Relaxed surfaces of ThIrP (I41md)

Miller indices refer to the conventional cell with roughly a = 4.1 Å, c = 14.5 Å. A slab's termination, or an adsorbate's site, needn't be the most stable one. Unless it was free, the lattice is the bulk crystal's, which may come from another functional.

A (112) slab (6 Ir, 6 P and 6 Th atoms), relaxed in RPBE with the first 10 atoms held:
18
Lattice="5.8072 0 0 0 7.827 0 0 0 21.9108" pbc="T T F"
P 4.153 1.735 6.688
P 0.203 5.649 6.688
Th 1.412 2.862 7.132
Th 2.943 6.775 7.132
Ir 0.011 0.147 7.391
Ir 4.344 4.06 7.391
P 1.452 0.666 9.256
P 2.904 4.58 9.256
Th 4.355 1.751 9.69
Th 0 5.665 9.69
Ir 1.402 2.906 10.157
Ir 2.953 6.819 10.157
Th 1.353 0.679 12.233
Th 3.003 4.592 12.233
P 0.308 3.59 12.287
P 4.048 7.503 12.287
Ir 4.381 2.024 12.51
Ir 5.781 5.937 12.51

A (112) slab (6 Ir, 6 P and 6 Th atoms), relaxed in RPBE with the first 10 atoms held:
18
Lattice="5.8072 0 0 0 7.827 0 0 0 21.9108" pbc="T T F"
Ir 4.389 2.023 6.911
Ir 5.774 5.937 6.911
P 0.319 3.589 7.128
P 4.037 7.503 7.128
Th 1.347 0.687 7.173
Th 3.008 4.6 7.173
Ir 1.452 2.914 9.256
Ir 2.904 6.828 9.256
Th 4.355 1.751 9.721
Th 0 5.665 9.721
P 1.345 0.622 10.125
P 3.011 4.535 10.125
Ir 0.002 0.132 12.052
Ir 4.354 4.045 12.052
Th 1.416 2.847 12.258
Th 2.94 6.761 12.258
P 4.139 1.719 12.732
P 0.216 5.633 12.732

A (112) slab with C added as an adsorbate (1 C, 6 Ir, 6 P and 6 Th atoms), relaxed in RPBE with the first 10 atoms held:
19
Lattice="5.8072 0 0 0 7.827 0 0 0 21.9108" pbc="T T F"
P 4.153 1.735 6.688
P 0.203 5.649 6.688
Th 1.412 2.862 7.132
Th 2.943 6.775 7.132
Ir 0.011 0.147 7.391
Ir 4.344 4.06 7.391
P 1.452 0.666 9.256
P 2.904 4.58 9.256
Th 4.355 1.751 9.69
Th 0 5.665 9.69
Ir 2.995 6.821 10.068
Ir 1.479 2.916 10.181
P 4.209 7.52 12.123
Th 1.301 0.429 12.243
P 0.4 3.307 12.344
Th 2.986 4.823 12.325
C 2.119 2.608 12.448
Ir 4.215 2.081 12.491
Ir 5.805 5.644 12.575

A (112) slab with C added as an adsorbate (1 C, 6 Ir, 6 P and 6 Th atoms), relaxed in RPBE with the first 10 atoms held:
19
Lattice="5.8072 0 0 0 7.827 0 0 0 21.9108" pbc="T T F"
P 4.153 1.735 6.688
P 0.203 5.649 6.688
Th 1.412 2.862 7.132
Th 2.943 6.775 7.132
Ir 0.011 0.147 7.391
Ir 4.344 4.06 7.391
P 1.452 0.666 9.256
P 2.904 4.58 9.256
Th 4.355 1.751 9.69
Th 0 5.665 9.69
Ir 1.418 2.91 10.089
Ir 2.979 6.856 10.144
P 0.061 3.417 11.984
P 4.339 7.454 12.062
Th 2.792 4.587 12.314
Th 1.416 0.705 12.38
Ir 5.795 5.678 12.552
Ir 4.348 1.85 12.73
C 2.732 2.393 13.488

A (112) slab with C added as an adsorbate (1 C, 6 Ir, 6 P and 6 Th atoms), relaxed in RPBE with the first 10 atoms held:
19
Lattice="5.8072 0 0 0 7.827 0 0 0 21.9108" pbc="T T F"
Ir 4.389 2.023 6.911
Ir 5.774 5.937 6.911
P 0.319 3.589 7.128
P 4.037 7.503 7.128
Th 1.347 0.687 7.173
Th 3.008 4.6 7.173
Ir 1.452 2.914 9.256
Ir 2.904 6.828 9.256
Th 4.355 1.751 9.721
Th 0 5.665 9.721
P 1.355 0.639 10.13
P 2.998 4.539 10.124
Ir 0.031 0.053 12.048
Ir 4.475 4.067 11.961
Th 2.938 6.75 12.339
Th 1.472 2.889 12.403
P 4.249 1.75 12.72
P 0.122 5.696 12.854
C 1.644 5.043 13.379
